Relaxed structures: CuGa2SiN4

In CuGa2SiN4, every Si atom was replaced by Ge or Sn. Each began in the structure of CuGa2SiN4, and the atoms and the lattice relaxed within its symmetry.

CuGa2GeN4 (P-6m2), held on the lattice of CuGa2SiN4, relaxed in PBEsol (VASP):
{"group": "P-6m2", "cell": {"a": 3.19, "c": 9.341}, "sites": [["Cu", "1f", "2/3", "1/3", 0.5], ["Ga", "2h", "1/3", "2/3", 0.28], ["Ge", "1e", "2/3", "1/3", 0], ["N", "1a", 0, 0, 0], ["N", "1d", "1/3", "2/3", 0.5], ["N", "2i", "2/3", "1/3", 0.2215]]}
